Relaxed structures from a DFT study of these cases:
- W(CO)6 adsorbed on amorphous Al2O3 with 7.2 OH per nm²
- the reaction W(CO)6 → W(CO)5* + CO on amorphous Al2O3 with 7.2 OH per nm²

They can include metastable forms and reference structures, such as a clean host or a free molecule. Learned potentials proposed many of the starting structures, and made any amorphous part.

A slab (Al36C6H14O67W), relaxed in r2SCAN+rVV10 with the first 52 atoms held:
124
Lattice="10.3634 0 0 -0.0736 10.699 0 0 0 32.5" pbc="T T F"
H 0.559 4.656 6
H 9.607 0.713 6.198
H 5.632 10.403 6.731
O 0.467 5.129 6.828
O 9.748 10.666 6.761
H 9.216 6.821 7.071
O 5.081 10.394 7.52
H 5.85 3.325 7.611
H 1.074 0.032 7.696
O 8.667 6.339 7.703
O 9.895 2.857 7.856
O 7.309 9.059 7.923
O 7.394 1.112 8.008
O 5.21 2.731 8.013
O 2.407 3.369 8.13
Al 9.449 4.684 8.081
Al 1.776 5.05 8.104
O 2.843 6.349 8.106
Al 8.641 10.293 8.097
O 1.708 0.529 8.281
Al 1.059 2.227 8.485
Al 5.694 1.061 8.626
O 7.882 4.029 8.639
O 9.609 8.793 8.656
Al 8.473 2.212 8.85
Al 5.698 9.097 8.78
Al 8.071 7.672 8.858
O 3.776 9.044 9.201
Al 3.864 3.176 9.336
O 0.419 4.942 9.326
O 9.387 0.712 9.424
Al 3.141 7.388 9.432
O 4.031 1.361 9.509
O 6.329 7.542 9.528
Al 2.936 10.63 9.5
O 5.972 10.427 9.972
Al 6.879 4.149 10.114
O 0.801 2.328 10.245
O 5.134 4.168 10.174
Al 10.305 8.272 10.16
O 1.593 7.613 10.329
O 9.011 7.104 10.36
O 7.605 2.534 10.503
O 2.728 4.054 10.619
Al 0.226 0.58 10.739
O 4.096 6.629 10.674
Al 0.954 4.024 10.782
O 1.936 10.629 10.955
O 7.274 5.504 11.122
Al 5.875 6.843 11.183
O 9.971 9.604 11.252
Al 4.009 4.947 11.604
Al 5.875 10.118 11.639
Al 8.894 5.93 11.705
O 10.07 4.557 11.958
Al 8.006 1.816 12.094
Al 1.993 7.278 12.08
O 9.727 1.31 12.211
O 6.372 8.455 12.196
O 4.381 10.553 12.496
O 6.865 0.554 12.584
O 2.481 5.654 12.571
O 5.235 5.978 12.62
O 0.286 7.437 12.671
Al 2.549 10.406 12.674
O 4.489 3.606 12.815
Al 10.109 9.142 12.903
O 2.75 8.536 13.062
O 7.594 3.114 13.179
O 2.3 1.454 13.264
O 8.631 5.938 13.512
O 0.9 10.243 13.522
Al 0.389 1.229 13.727
Al 3.502 2.546 13.796
Al 6.007 3.345 13.817
Al 9.712 4.356 13.834
Al 7.083 8.522 13.875
Al 5.389 0.237 14.026
O 8.833 8.619 13.964
Al 2.264 5.396 14.303
Al 5.145 6.162 14.322
O 0.221 2.896 14.365
O 5.054 1.908 14.501
Al 9.961 7.056 14.459
O 0.565 5.531 14.558
H 1.619 3.34 14.844
O 2.582 3.713 14.811
O 6.503 7.159 14.802
O 6.652 10.002 14.792
O 6.035 4.734 14.934
O 3.502 6.559 14.888
Al 2.859 8.351 14.929
O 3.97 9.936 14.9
O 9.444 0.847 14.968
Al 7.654 5.641 15.096
O 0.998 8.059 15.174
O 8.642 4.165 15.344
Al 8.051 10.662 15.704
Al 9.229 2.521 15.775
O 8.864 6.76 15.946
H 4.03 9.973 15.871
H 0.847 8.372 16.075
O 1.938 0.846 16.154
O 7.621 1.597 16.312
H 8.578 7.602 16.359
O 3.019 8.619 16.696
O 8.451 9.413 16.846
H 7.044 1.834 17.04
C 2.167 0.946 17.27
O 10.117 2.611 17.27
H 3.076 7.864 17.282
H 10.181 3.503 17.616
H 8.75 9.645 17.726
O 5.596 1.754 18.518
C 4.503 1.551 18.813
O 1.892 4.279 18.907
C 2.121 3.166 19.034
W 2.559 1.178 19.258
C 0.57 0.723 19.537
C 2.944 9.895 19.52
O 9.841 0.404 19.64
O 3.209 8.803 19.723
C 2.873 1.486 21.261
O 3.042 1.667 22.377

A slab (Al36C6H14O67W), relaxed in r2SCAN+rVV10 with the first 52 atoms held:
124
Lattice="10.3634 0 0 -0.0736 10.699 0 0 0 32.5" pbc="T T F"
H 0.559 4.656 6
H 9.607 0.713 6.198
H 5.632 10.403 6.731
O 0.467 5.129 6.828
O 9.748 10.666 6.761
H 9.216 6.821 7.071
O 5.081 10.394 7.52
H 5.85 3.325 7.611
H 1.074 0.032 7.696
O 8.667 6.339 7.703
O 9.895 2.857 7.856
O 7.309 9.059 7.923
O 7.394 1.112 8.008
O 5.21 2.731 8.013
O 2.407 3.369 8.13
Al 9.449 4.684 8.081
Al 1.776 5.05 8.104
O 2.843 6.349 8.106
Al 8.641 10.293 8.097
O 1.708 0.529 8.281
Al 1.059 2.227 8.485
Al 5.694 1.061 8.626
O 7.882 4.029 8.639
O 9.609 8.793 8.656
Al 8.473 2.212 8.85
Al 5.698 9.097 8.78
Al 8.071 7.672 8.858
O 3.776 9.044 9.201
Al 3.864 3.176 9.336
O 0.419 4.942 9.326
O 9.387 0.712 9.424
Al 3.141 7.388 9.432
O 4.031 1.361 9.509
O 6.329 7.542 9.528
Al 2.936 10.63 9.5
O 5.972 10.427 9.972
Al 6.879 4.149 10.114
O 0.801 2.328 10.245
O 5.134 4.168 10.174
Al 10.305 8.272 10.16
O 1.593 7.613 10.329
O 9.011 7.104 10.36
O 7.605 2.534 10.503
O 2.728 4.054 10.619
Al 0.226 0.58 10.739
O 4.096 6.629 10.674
Al 0.954 4.024 10.782
O 1.936 10.629 10.955
O 7.274 5.504 11.122
Al 5.875 6.843 11.183
O 9.971 9.604 11.252
Al 4.009 4.947 11.604
Al 5.885 10.119 11.64
Al 8.891 5.935 11.699
O 10.056 4.55 11.953
Al 8.016 1.817 12.09
Al 1.99 7.269 12.085
O 9.744 1.325 12.219
O 6.379 8.451 12.194
O 4.39 10.538 12.498
O 6.885 0.552 12.577
O 2.479 5.651 12.573
O 5.234 5.975 12.621
O 0.269 7.425 12.665
Al 2.555 10.402 12.678
O 4.513 3.571 12.77
Al 10.102 9.128 12.899
O 2.734 8.539 13.062
O 7.622 3.119 13.18
O 2.314 1.436 13.295
O 8.617 5.936 13.509
O 0.886 10.23 13.529
Al 0.415 1.211 13.72
Al 3.493 2.587 13.83
Al 6.006 3.338 13.785
Al 9.684 4.368 13.808
Al 7.072 8.512 13.874
Al 5.372 0.238 14.032
O 8.825 8.631 13.977
O 0.311 2.925 14.33
Al 2.275 5.353 14.318
Al 5.128 6.149 14.325
O 5.071 1.91 14.499
O 0.554 5.517 14.539
Al 9.965 7.044 14.463
H 1.245 3.253 14.664
O 2.637 3.739 14.809
O 6.492 7.151 14.805
O 6.648 10.001 14.787
O 9.418 0.936 14.946
O 6.043 4.722 14.917
O 3.493 6.575 14.884
Al 2.851 8.341 14.932
O 3.96 9.935 14.904
Al 7.639 5.635 15.085
O 0.984 8.053 15.177
O 8.645 4.14 15.326
Al 8.073 10.641 15.663
Al 9.134 2.519 15.866
O 8.858 6.734 15.942
H 4.013 9.973 15.876
H 0.81 8.413 16.056
O 1.831 0.766 16.165
O 7.623 1.532 16.392
H 8.585 7.579 16.355
O 3.005 8.624 16.7
O 8.563 9.405 16.786
H 6.997 1.713 17.096
C 2.068 0.859 17.28
O 10.094 2.656 17.296
H 3.032 7.865 17.282
H -0.021 3.557 17.51
H 8.699 9.633 17.708
O 5.543 1.449 18.48
C 4.441 1.328 18.789
O 2.013 4.221 18.86
C 2.173 3.099 19.01
W 2.487 1.091 19.265
C 2.751 9.787 19.548
C 0.476 0.764 19.572
O 9.731 0.514 19.691
O 2.954 8.682 19.758
C 2.857 1.421 21.253
O 3.068 1.625 22.358

A slab (Al36C6H14O67W), relaxed in r2SCAN+rVV10 with the first 52 atoms held:
124
Lattice="10.3634 0 0 -0.0736 10.699 0 0 0 32.5" pbc="T T F"
H 0.559 4.656 6
H 9.607 0.713 6.198
H 5.632 10.403 6.731
O 0.467 5.129 6.828
O 9.748 10.666 6.761
H 9.216 6.821 7.071
O 5.081 10.394 7.52
H 5.85 3.325 7.611
H 1.074 0.032 7.696
O 8.667 6.339 7.703
O 9.895 2.857 7.856
O 7.309 9.059 7.923
O 7.394 1.112 8.008
O 5.21 2.731 8.013
O 2.407 3.369 8.13
Al 9.449 4.684 8.081
Al 1.776 5.05 8.104
O 2.843 6.349 8.106
Al 8.641 10.293 8.097
O 1.708 0.529 8.281
Al 1.059 2.227 8.485
Al 5.694 1.061 8.626
O 7.882 4.029 8.639
O 9.609 8.793 8.656
Al 8.473 2.212 8.85
Al 5.698 9.097 8.78
Al 8.071 7.672 8.858
O 3.776 9.044 9.201
Al 3.864 3.176 9.336
O 0.419 4.942 9.326
O 9.387 0.712 9.424
Al 3.141 7.388 9.432
O 4.031 1.361 9.509
O 6.329 7.542 9.528
Al 2.936 10.63 9.5
O 5.972 10.427 9.972
Al 6.879 4.149 10.114
O 0.801 2.328 10.245
O 5.134 4.168 10.174
Al 10.305 8.272 10.16
O 1.593 7.613 10.329
O 9.011 7.104 10.36
O 7.605 2.534 10.503
O 2.728 4.054 10.619
Al 0.226 0.58 10.739
O 4.096 6.629 10.674
Al 0.954 4.024 10.782
O 1.936 10.629 10.955
O 7.274 5.504 11.122
Al 5.875 6.843 11.183
O 9.971 9.604 11.252
Al 4.009 4.947 11.604
Al 5.878 10.118 11.639
Al 8.892 5.927 11.704
O 10.069 4.556 11.958
Al 8.007 1.815 12.093
Al 1.994 7.282 12.081
O 9.729 1.311 12.212
O 6.375 8.454 12.198
O 4.382 10.552 12.493
O 6.869 0.552 12.582
O 2.478 5.654 12.566
O 5.237 5.976 12.618
O 0.289 7.445 12.681
Al 2.549 10.406 12.68
O 4.485 3.608 12.815
Al 10.103 9.148 12.904
O 2.754 8.535 13.065
O 7.594 3.115 13.174
O 2.3 1.452 13.274
O 8.633 5.941 13.509
O 0.898 10.242 13.527
Al 0.388 1.229 13.729
Al 3.503 2.547 13.802
Al 6.007 3.349 13.811
Al 9.71 4.353 13.832
Al 7.082 8.526 13.879
Al 5.379 0.242 14.025
O 8.833 8.631 13.976
Al 2.265 5.394 14.297
Al 5.149 6.159 14.319
O 0.222 2.893 14.37
O 5.059 1.913 14.497
Al 9.971 7.055 14.461
O 0.566 5.525 14.555
H 1.62 3.338 14.847
O 2.581 3.714 14.81
O 6.503 7.16 14.803
O 6.638 10.008 14.793
O 6.04 4.734 14.931
O 3.506 6.55 14.88
Al 2.87 8.347 14.93
O 3.935 9.968 14.897
O 9.43 0.85 14.962
Al 7.657 5.642 15.093
O 1.015 8.049 15.195
O 8.638 4.16 15.336
Al 8.054 10.647 15.702
Al 9.234 2.525 15.783
O 8.872 6.756 15.939
H 3.992 10.024 15.866
H 0.878 8.251 16.13
O 1.857 0.789 16.26
H 8.596 7.605 16.347
O 7.639 1.574 16.362
O 3.095 8.567 16.693
O 8.49 9.385 16.822
H 7.163 1.795 17.163
H 3.176 7.783 17.236
O 10.104 2.639 17.283
C 1.655 0.549 17.361
H -0.024 3.529 17.55
H 8.248 9.469 17.745
O 0.662 7.81 18.587
C 0.943 8.882 18.881
W 1.459 0.118 19.35
C 9.817 0.524 19.315
O 8.686 0.703 19.314
O 4.505 10.144 19.3
C 3.387 10.384 19.331
C 1.799 2.109 19.704
O 1.958 3.229 19.865
C 1.311 10.417 21.356
O 1.29 10.193 22.478

A slab (Al36C6H14O67W), relaxed in r2SCAN+rVV10 with the first 52 atoms held:
124
Lattice="10.3634 0 0 -0.0736 10.699 0 0 0 32.5" pbc="T T F"
H 0.559 4.656 6
H 9.607 0.713 6.198
H 5.632 10.403 6.731
O 0.467 5.129 6.828
O 9.748 10.666 6.761
H 9.216 6.821 7.071
O 5.081 10.394 7.52
H 5.85 3.325 7.611
H 1.074 0.032 7.696
O 8.667 6.339 7.703
O 9.895 2.857 7.856
O 7.309 9.059 7.923
O 7.394 1.112 8.008
O 5.21 2.731 8.013
O 2.407 3.369 8.13
Al 9.449 4.684 8.081
Al 1.776 5.05 8.104
O 2.843 6.349 8.106
Al 8.641 10.293 8.097
O 1.708 0.529 8.281
Al 1.059 2.227 8.485
Al 5.694 1.061 8.626
O 7.882 4.029 8.639
O 9.609 8.793 8.656
Al 8.473 2.212 8.85
Al 5.698 9.097 8.78
Al 8.071 7.672 8.858
O 3.776 9.044 9.201
Al 3.864 3.176 9.336
O 0.419 4.942 9.326
O 9.387 0.712 9.424
Al 3.141 7.388 9.432
O 4.031 1.361 9.509
O 6.329 7.542 9.528
Al 2.936 10.63 9.5
O 5.972 10.427 9.972
Al 6.879 4.149 10.114
O 0.801 2.328 10.245
O 5.134 4.168 10.174
Al 10.305 8.272 10.16
O 1.593 7.613 10.329
O 9.011 7.104 10.36
O 7.605 2.534 10.503
O 2.728 4.054 10.619
Al 0.226 0.58 10.739
O 4.096 6.629 10.674
Al 0.954 4.024 10.782
O 1.936 10.629 10.955
O 7.274 5.504 11.122
Al 5.875 6.843 11.183
O 9.971 9.604 11.252
Al 4.009 4.947 11.604
Al 5.884 10.12 11.64
Al 8.893 5.935 11.7
O 10.056 4.549 11.953
Al 8.017 1.817 12.09
Al 1.989 7.267 12.086
O 9.746 1.327 12.218
O 6.378 8.451 12.192
O 4.387 10.537 12.498
O 6.88 0.558 12.575
O 2.479 5.649 12.574
O 5.231 5.977 12.623
O 0.266 7.42 12.661
Al 2.553 10.399 12.677
O 4.516 3.568 12.766
Al 10.102 9.124 12.898
O 2.73 8.536 13.066
O 7.628 3.121 13.181
O 2.312 1.435 13.292
O 8.615 5.933 13.509
O 0.884 10.228 13.529
Al 0.413 1.207 13.722
Al 3.492 2.586 13.822
Al 6.009 3.337 13.783
Al 9.679 4.367 13.808
Al 7.069 8.509 13.873
Al 5.368 0.237 14.032
O 8.823 8.626 13.972
O 0.305 2.921 14.339
Al 2.273 5.351 14.319
Al 5.124 6.149 14.329
O 5.068 1.91 14.501
O 0.553 5.516 14.538
Al 9.961 7.04 14.463
H 1.241 3.252 14.669
O 2.635 3.734 14.807
O 6.489 7.151 14.806
O 6.644 9.999 14.78
O 9.407 0.933 14.936
O 6.044 4.721 14.911
O 3.486 6.575 14.888
Al 2.842 8.342 14.941
O 3.955 9.935 14.907
Al 7.636 5.633 15.087
O 0.973 8.056 15.18
O 8.647 4.141 15.333
Al 8.066 10.638 15.657
Al 9.151 2.518 15.856
O 8.854 6.732 15.941
H 4.022 9.966 15.877
H 0.76 8.486 16.018
O 1.746 0.836 16.119
H 8.584 7.585 16.343
O 7.613 1.543 16.368
O 3 8.642 16.706
O 8.602 9.397 16.754
C 2.262 1.078 17.109
H 6.99 1.743 17.064
O 10.099 2.613 17.298
H 2.938 7.893 17.298
H 10.22 3.496 17.648
O 4.522 4.076 17.675
H 8.598 9.569 17.697
O 5.68 10.411 17.907
C 4.064 3.118 18.1
C 4.83 0.313 18.237
W 3.243 1.405 18.872
C 2.297 10.375 19.542
C 1.682 2.526 19.614
O 1.803 9.402 19.88
O 0.861 3.17 20.075
C 4.216 1.683 20.651
O 4.763 1.829 21.645

A slab (Al36C6H14O67W), relaxed in r2SCAN+rVV10 with the first 52 atoms held:
124
Lattice="10.3634 0 0 -0.0736 10.699 0 0 0 32.5" pbc="T T F"
H 0.559 4.656 6
H 9.607 0.713 6.198
H 5.632 10.403 6.731
O 0.467 5.129 6.828
O 9.748 10.666 6.761
H 9.216 6.821 7.071
O 5.081 10.394 7.52
H 5.85 3.325 7.611
H 1.074 0.032 7.696
O 8.667 6.339 7.703
O 9.895 2.857 7.856
O 7.309 9.059 7.923
O 7.394 1.112 8.008
O 5.21 2.731 8.013
O 2.407 3.369 8.13
Al 9.449 4.684 8.081
Al 1.776 5.05 8.104
O 2.843 6.349 8.106
Al 8.641 10.293 8.097
O 1.708 0.529 8.281
Al 1.059 2.227 8.485
Al 5.694 1.061 8.626
O 7.882 4.029 8.639
O 9.609 8.793 8.656
Al 8.473 2.212 8.85
Al 5.698 9.097 8.78
Al 8.071 7.672 8.858
O 3.776 9.044 9.201
Al 3.864 3.176 9.336
O 0.419 4.942 9.326
O 9.387 0.712 9.424
Al 3.141 7.388 9.432
O 4.031 1.361 9.509
O 6.329 7.542 9.528
Al 2.936 10.63 9.5
O 5.972 10.427 9.972
Al 6.879 4.149 10.114
O 0.801 2.328 10.245
O 5.134 4.168 10.174
Al 10.305 8.272 10.16
O 1.593 7.613 10.329
O 9.011 7.104 10.36
O 7.605 2.534 10.503
O 2.728 4.054 10.619
Al 0.226 0.58 10.739
O 4.096 6.629 10.674
Al 0.954 4.024 10.782
O 1.936 10.629 10.955
O 7.274 5.504 11.122
Al 5.875 6.843 11.183
O 9.971 9.604 11.252
Al 4.009 4.947 11.604
Al 5.892 10.123 11.643
Al 8.89 5.938 11.71
O 10.048 4.545 11.953
Al 8.023 1.818 12.086
Al 1.989 7.264 12.08
O 9.749 1.326 12.213
O 6.374 8.447 12.192
O 4.39 10.527 12.504
O 6.889 0.561 12.576
O 2.475 5.645 12.564
O 5.232 5.975 12.618
O 0.261 7.415 12.651
Al 2.553 10.393 12.688
O 4.521 3.561 12.761
Al 10.097 9.12 12.896
O 2.734 8.53 13.063
O 7.661 3.123 13.191
O 2.311 1.424 13.327
O 8.598 5.925 13.528
O 0.879 10.223 13.534
Al 0.401 1.204 13.714
Al 3.499 2.587 13.829
Al 6.025 3.33 13.771
Al 9.639 4.354 13.811
Al 7.064 8.49 13.87
Al 5.344 0.228 14.045
O 8.814 8.62 13.956
O 0.29 2.914 14.346
Al 2.264 5.346 14.306
Al 5.132 6.134 14.322
Al 9.955 7.024 14.441
O 5.077 1.908 14.495
O 0.544 5.502 14.524
H 1.231 3.251 14.656
O 2.623 3.732 14.795
O 6.481 7.148 14.827
O 6.619 9.98 14.779
O 9.411 0.912 14.935
O 6.044 4.706 14.894
O 3.489 6.56 14.871
Al 2.849 8.328 14.935
O 3.882 9.979 14.915
Al 7.628 5.629 15.181
O 0.978 8.042 15.158
O 8.656 4.142 15.374
Al 8.036 10.657 15.638
Al 9.17 2.51 15.869
O 8.891 6.767 15.937
H 3.867 10.118 15.876
H 0.758 8.481 15.987
O 7.6 1.565 16.333
H 8.616 7.618 16.334
O 3.017 8.579 16.698
O 8.488 9.443 16.806
H 6.905 1.791 16.95
O 10.118 2.444 17.299
H 2.669 7.888 17.261
O 6.773 5.72 17.403
H 0.314 3.177 17.549
H 9.091 9.717 17.5
O 5.466 10.276 17.655
C 6.464 6.507 18.186
C 5.629 9.362 18.319
O 2.919 6.891 19.372
C 4.004 7.237 19.473
W 5.96 7.82 19.64
C 7.925 8.387 19.751
O 9.024 8.698 19.804
C 6.298 6.357 21.031
C 5.479 9.102 21.177
O 6.49 5.545 21.812
O 5.219 9.804 22.038

A slab (Al36C6H14O67W), relaxed in r2SCAN+rVV10 with the first 52 atoms held:
124
Lattice="10.3634 0 0 -0.0736 10.699 0 0 0 32.5" pbc="T T F"
H 0.559 4.656 6
H 9.607 0.713 6.198
H 5.632 10.403 6.731
O 0.467 5.129 6.828
O 9.748 10.666 6.761
H 9.216 6.821 7.071
O 5.081 10.394 7.52
H 5.85 3.325 7.611
H 1.074 0.032 7.696
O 8.667 6.339 7.703
O 9.895 2.857 7.856
O 7.309 9.059 7.923
O 7.394 1.112 8.008
O 5.21 2.731 8.013
O 2.407 3.369 8.13
Al 9.449 4.684 8.081
Al 1.776 5.05 8.104
O 2.843 6.349 8.106
Al 8.641 10.293 8.097
O 1.708 0.529 8.281
Al 1.059 2.227 8.485
Al 5.694 1.061 8.626
O 7.882 4.029 8.639
O 9.609 8.793 8.656
Al 8.473 2.212 8.85
Al 5.698 9.097 8.78
Al 8.071 7.672 8.858
O 3.776 9.044 9.201
Al 3.864 3.176 9.336
O 0.419 4.942 9.326
O 9.387 0.712 9.424
Al 3.141 7.388 9.432
O 4.031 1.361 9.509
O 6.329 7.542 9.528
Al 2.936 10.63 9.5
O 5.972 10.427 9.972
Al 6.879 4.149 10.114
O 0.801 2.328 10.245
O 5.134 4.168 10.174
Al 10.305 8.272 10.16
O 1.593 7.613 10.329
O 9.011 7.104 10.36
O 7.605 2.534 10.503
O 2.728 4.054 10.619
Al 0.226 0.58 10.739
O 4.096 6.629 10.674
Al 0.954 4.024 10.782
O 1.936 10.629 10.955
O 7.274 5.504 11.122
Al 5.875 6.843 11.183
O 9.971 9.604 11.252
Al 4.009 4.947 11.604
Al 5.878 10.121 11.64
Al 8.893 5.93 11.703
O 10.068 4.556 11.956
Al 8.008 1.816 12.092
Al 1.996 7.277 12.081
O 9.728 1.308 12.213
O 6.37 8.453 12.193
O 4.382 10.552 12.498
O 6.869 0.555 12.583
O 2.482 5.652 12.574
O 5.236 5.974 12.618
O 0.288 7.437 12.672
Al 2.55 10.4 12.679
O 4.492 3.601 12.811
Al 10.108 9.141 12.901
O 2.755 8.532 13.064
O 7.599 3.114 13.178
O 2.298 1.449 13.279
O 8.628 5.941 13.508
O 0.902 10.237 13.523
Al 0.392 1.223 13.727
Al 3.502 2.548 13.794
Al 6.01 3.343 13.814
Al 9.708 4.359 13.829
Al 7.08 8.517 13.869
Al 5.374 0.235 14.034
O 8.829 8.619 13.958
Al 2.26 5.403 14.309
Al 5.143 6.159 14.32
O 0.214 2.892 14.362
O 5.051 1.91 14.505
Al 9.96 7.055 14.459
O 0.56 5.528 14.552
H 1.614 3.344 14.832
O 2.578 3.714 14.806
O 6.501 7.156 14.799
O 6.637 9.993 14.785
O 6.032 4.731 14.932
O 3.504 6.559 14.887
Al 2.858 8.351 14.936
O 3.932 9.964 14.904
O 9.469 0.83 14.982
Al 7.651 5.642 15.094
O 0.999 8.052 15.177
O 8.641 4.17 15.339
Al 8.04 10.665 15.684
Al 9.224 2.52 15.752
O 8.859 6.764 15.944
H 3.961 10.027 15.875
H 0.87 8.333 16.092
O 7.601 1.614 16.231
H 8.563 7.607 16.347
O 2.072 1.008 16.357
O 3.023 8.608 16.699
O 8.397 9.421 16.845
H 6.97 1.941 16.876
C 2.348 1.555 17.321
O 10.084 2.618 17.266
H 3.042 7.845 17.276
O 1.988 5.26 17.626
H 8.906 9.642 17.626
H 9.929 3.453 17.712
O 5.841 3.07 17.985
C 2.289 4.284 18.144
C 4.762 2.877 18.338
W 2.898 2.542 19.034
C 3.562 0.78 19.845
C 1.02 2.187 19.829
O 0.012 1.983 20.32
O 3.881 10.502 20.288
C 3.403 3.546 20.743
O 3.698 4.105 21.696

A slab (Al36C5H14O66W), relaxed in r2SCAN+rVV10 with the first 52 atoms held:
122
Lattice="10.3634 0 0 -0.0736 10.699 0 0 0 32.5" pbc="T T F"
H 0.559 4.656 6
H 9.607 0.713 6.198
H 5.632 10.403 6.731
O 0.467 5.129 6.828
O 9.748 10.666 6.761
H 9.216 6.821 7.071
O 5.081 10.394 7.52
H 5.85 3.325 7.611
H 1.074 0.032 7.696
O 8.667 6.339 7.703
O 9.895 2.857 7.856
O 7.309 9.059 7.923
O 7.394 1.112 8.008
O 5.21 2.731 8.013
O 2.407 3.369 8.13
Al 9.449 4.684 8.081
Al 1.776 5.05 8.104
O 2.843 6.349 8.106
Al 8.641 10.293 8.097
O 1.708 0.529 8.281
Al 1.059 2.227 8.485
Al 5.694 1.061 8.626
O 7.882 4.029 8.639
O 9.609 8.793 8.656
Al 8.473 2.212 8.85
Al 5.698 9.097 8.78
Al 8.071 7.672 8.858
O 3.776 9.044 9.201
Al 3.864 3.176 9.336
O 0.419 4.942 9.326
O 9.387 0.712 9.424
Al 3.141 7.388 9.432
O 4.031 1.361 9.509
O 6.329 7.542 9.528
Al 2.936 10.63 9.5
O 5.972 10.427 9.972
Al 6.879 4.149 10.114
O 0.801 2.328 10.245
O 5.134 4.168 10.174
Al 10.305 8.272 10.16
O 1.593 7.613 10.329
O 9.011 7.104 10.36
O 7.605 2.534 10.503
O 2.728 4.054 10.619
Al 0.226 0.58 10.739
O 4.096 6.629 10.674
Al 0.954 4.024 10.782
O 1.936 10.629 10.955
O 7.274 5.504 11.122
Al 5.875 6.843 11.183
O 9.971 9.604 11.252
Al 4.009 4.947 11.604
Al 5.884 10.118 11.638
Al 8.894 5.933 11.703
O 10.064 4.552 11.955
Al 8.011 1.809 12.086
Al 1.992 7.274 12.08
O 9.731 1.305 12.219
O 6.368 8.449 12.191
O 4.387 10.551 12.487
O 6.89 0.541 12.575
O 2.472 5.647 12.571
O 5.235 5.97 12.616
O 0.28 7.426 12.669
Al 2.556 10.393 12.693
O 4.481 3.604 12.808
Al 10.105 9.131 12.9
O 2.749 8.527 13.061
O 7.616 3.108 13.179
O 2.299 1.441 13.321
O 8.622 5.934 13.507
O 0.894 10.232 13.524
Al 0.389 1.215 13.731
Al 3.515 2.544 13.813
Al 6.014 3.352 13.788
Al 9.691 4.352 13.821
Al 7.073 8.518 13.868
Al 5.36 0.227 14.036
O 8.822 8.617 13.955
Al 2.253 5.404 14.306
Al 5.134 6.158 14.319
O 0.18 2.879 14.368
O 5.088 1.914 14.469
Al 9.953 7.047 14.464
O 0.55 5.512 14.558
O 2.585 3.718 14.814
O 6.493 7.156 14.793
O 6.628 9.994 14.787
H 1.642 3.345 14.877
O 6.03 4.728 14.919
O 3.496 6.558 14.877
Al 2.855 8.349 14.942
O 3.878 9.993 14.875
O 9.48 0.814 15.03
Al 7.637 5.649 15.09
O 0.988 8.042 15.172
O 8.617 4.165 15.341
Al 9.193 2.51 15.719
Al 8.042 10.62 15.708
H 3.844 10.168 15.833
O 8.851 6.753 15.942
H 0.869 8.324 16.09
O 7.64 1.576 16.316
H 8.561 7.603 16.348
O 3.007 8.618 16.685
O 8.39 9.346 16.824
O 3.671 1.256 16.906
H 6.92 1.87 16.876
O 10.046 2.892 17.239
H 9.895 3.837 17.344
H 2.992 7.888 17.304
C 2.735 1.662 17.457
H 8.917 9.504 17.611
O 2.524 5.25 17.987
C 2.078 4.232 18.284
W 1.324 2.38 18.68
C 0.572 0.502 18.829
O 0.097 10.121 18.873
C 2.69 2.019 20.052
C 0.171 3.06 20.247
O 3.502 1.808 20.845
O 9.995 3.41 21.193
